Relaxed surfaces of Cu2HgGeTe4 (I-42m)

Miller indices refer to the conventional cell with roughly a = 6.2 Å, c = 12.2 Å. A slab's termination, or an adsorbate's site, needn't be the most stable one. Unless it was free, the lattice is the bulk crystal's, which may come from another functional.

A (001) slab with O added as an adsorbate (Cu4Ge2Hg2OTe8), relaxed in RPBE with the first 11 atoms held:
17
Lattice="6.3463 0 0 0 6.3463 0 0 0 26.5173" pbc="T T F"
Cu 0 3.173 7.075
Te 1.572 1.303 7.248
Te 4.775 5.043 7.248
Hg 3.173 3.173 8.849
Ge 0 0 9.003
Te 4.844 1.521 10.649
Te 1.503 4.826 10.649
Cu 3.173 0 11.988
Cu 0 3.173 12.03
Te 1.67 1.653 13.369
Te 4.676 4.694 13.369
Ge 3.154 3.155 14.971
Hg 6.171 0.222 15.231
O 1.655 3.867 15.711
Te 4.691 2.175 16.885
Cu 3.046 0.38 17.178
Te 1.272 5.054 17.302

A (001) slab with O added as an adsorbate (Cu4Ge2Hg2OTe8), relaxed in RPBE with the first 11 atoms held:
17
Lattice="6.3463 0 0 0 6.3463 0 0 0 26.5173" pbc="T T F"
Cu 0 3.173 7.075
Te 1.572 1.303 7.248
Te 4.775 5.043 7.248
Hg 3.173 3.173 8.849
Ge 0 0 9.003
Te 4.844 1.521 10.649
Te 1.503 4.826 10.649
Cu 3.173 0 11.988
Cu 0 3.173 12.03
Te 1.67 1.653 13.369
Te 4.676 4.694 13.369
Ge 3.184 3.169 14.994
Hg 6.299 0.054 15.195
Te 1.435 4.309 16.67
Te 4.912 2.061 16.859
Cu 2.818 6.066 17.547
O 3.767 1.175 18.142

A (001) slab with O added as an adsorbate (Cu4Ge2Hg2OTe8), relaxed in RPBE with the first 11 atoms held:
17
Lattice="6.3463 0 0 0 6.3463 0 0 0 26.5173" pbc="T T F"
Cu 0 3.173 7.075
Te 1.572 1.303 7.248
Te 4.775 5.043 7.248
Hg 3.173 3.173 8.849
Ge 0 0 9.003
Te 4.844 1.521 10.649
Te 1.503 4.826 10.649
Cu 3.173 0 11.988
Cu 0 3.173 12.03
Te 1.67 1.653 13.369
Te 4.676 4.694 13.369
Ge 2.878 3.439 14.857
Hg 5.167 0.636 15.446
Cu 1.756 0.67 15.896
Te 1.06 4.649 16.501
Te 3.453 2.246 17.192
O 2.309 3.986 17.886

A (001) slab with CO added as an adsorbate (CCu4Ge2Hg2OTe8), relaxed in RPBE with the first 11 atoms held:
18
Lattice="6.3463 0 0 0 6.3463 0 0 0 26.5173" pbc="T T F"
Cu 0 3.173 7.075
Te 1.572 1.303 7.248
Te 4.775 5.043 7.248
Hg 3.173 3.173 8.849
Ge 0 0 9.003
Te 4.844 1.521 10.649
Te 1.503 4.826 10.649
Cu 3.173 0 11.988
Cu 0 3.173 12.03
Te 1.67 1.653 13.369
Te 4.676 4.694 13.369
Ge 3.176 3.162 14.998
Hg 0.029 6.34 15.167
Te 4.711 1.83 16.743
Te 1.701 4.574 16.738
Cu 3.616 6.052 17.642
C 4.339 5.472 19.253
O 4.735 5.14 20.279

A (001) slab with C added as an adsorbate (CCu4Ge2Hg2Te8), relaxed in RPBE with the first 11 atoms held:
17
Lattice="6.3463 0 0 0 6.3463 0 0 0 26.5173" pbc="T T F"
Cu 0 3.173 7.075
Te 1.572 1.303 7.248
Te 4.775 5.043 7.248
Hg 3.173 3.173 8.849
Ge 0 0 9.003
Te 4.844 1.521 10.649
Te 1.503 4.826 10.649
Cu 3.173 0 11.988
Cu 0 3.173 12.03
Te 1.67 1.653 13.369
Te 4.676 4.694 13.369
Ge 3.203 3.069 15.048
Hg 0.05 5.998 15.173
Te 4.867 1.907 16.746
C 1.393 5.976 16.887
Cu 2.646 0.907 17.33
Te 2.176 4.171 17.387

A (001) slab with C added as an adsorbate (CCu4Ge2Hg2Te8), relaxed in RPBE with the first 11 atoms held:
17
Lattice="6.3463 0 0 0 6.3463 0 0 0 26.5173" pbc="T T F"
Cu 0 3.173 7.075
Te 1.572 1.303 7.248
Te 4.775 5.043 7.248
Hg 3.173 3.173 8.849
Ge 0 0 9.003
Te 4.844 1.521 10.649
Te 1.503 4.826 10.649
Cu 3.173 0 11.988
Cu 0 3.173 12.03
Te 1.67 1.653 13.369
Te 4.676 4.694 13.369
C 1.865 1.761 15.452
Ge 4.587 3.62 15.842
Cu 3.555 1.302 16.249
Hg 1.099 6.113 16.201
Te 0.881 3.282 16.628
Te 4.796 5.826 17.512

A (001) slab with N added as an adsorbate (Cu4Ge2Hg2NTe8, net moment 0.8 μB), relaxed in RPBE with the first 11 atoms held:
17
Lattice="6.3463 0 0 0 6.3463 0 0 0 26.5173" pbc="T T F"
Cu 0 3.173 7.075
Te 1.572 1.303 7.248
Te 4.775 5.043 7.248
Hg 3.173 3.173 8.849
Ge 0 0 9.003
Te 4.844 1.521 10.649
Te 1.503 4.826 10.649
Cu 3.173 0 11.988
Cu 0 3.173 12.03
Te 1.67 1.653 13.369
Te 4.676 4.694 13.369
Ge 3.161 3.155 15.049
Hg 6.22 6.342 15.106
Te 4.677 1.867 16.824
N 1.027 5.918 17.045
Cu 2.632 0.5 17.061
Te 1.9 4.137 17.273

A (001) slab with N added as an adsorbate (Cu4Ge2Hg2NTe8, net moment 1 μB), relaxed in RPBE with the first 11 atoms held:
17
Lattice="6.3463 0 0 0 6.3463 0 0 0 26.5173" pbc="T T F"
Cu 0 3.173 7.075
Te 1.572 1.303 7.248
Te 4.775 5.043 7.248
Hg 3.173 3.173 8.849
Ge 0 0 9.003
Te 4.844 1.521 10.649
Te 1.503 4.826 10.649
Cu 3.173 0 11.988
Cu 0 3.173 12.03
Te 1.67 1.653 13.369
Te 4.676 4.694 13.369
Ge 3.303 3.035 15.054
Hg 0.178 6.192 15.064
Te 1.538 4.247 16.722
Te 5.109 1.844 16.949
Cu 3.1 5.809 17.762
N 4.441 0.559 18.236

A (001) slab with H added as an adsorbate (Cu4Ge2HHg2Te8), relaxed in RPBE with the first 11 atoms held:
17
Lattice="6.3463 0 0 0 6.3463 0 0 0 26.5173" pbc="T T F"
Cu 0 3.173 7.075
Te 1.572 1.303 7.248
Te 4.775 5.043 7.248
Hg 3.173 3.173 8.849
Ge 0 0 9.003
Te 4.844 1.521 10.649
Te 1.503 4.826 10.649
Cu 3.173 0 11.988
Cu 0 3.173 12.03
Te 1.67 1.653 13.369
Te 4.676 4.694 13.369
H 1.655 3.111 12.306
Ge 3.172 3.232 15.17
Hg 5.987 6.143 15.457
Te 1.575 4.623 16.949
Te 4.817 1.931 16.96
Cu 3.153 0.138 17.066
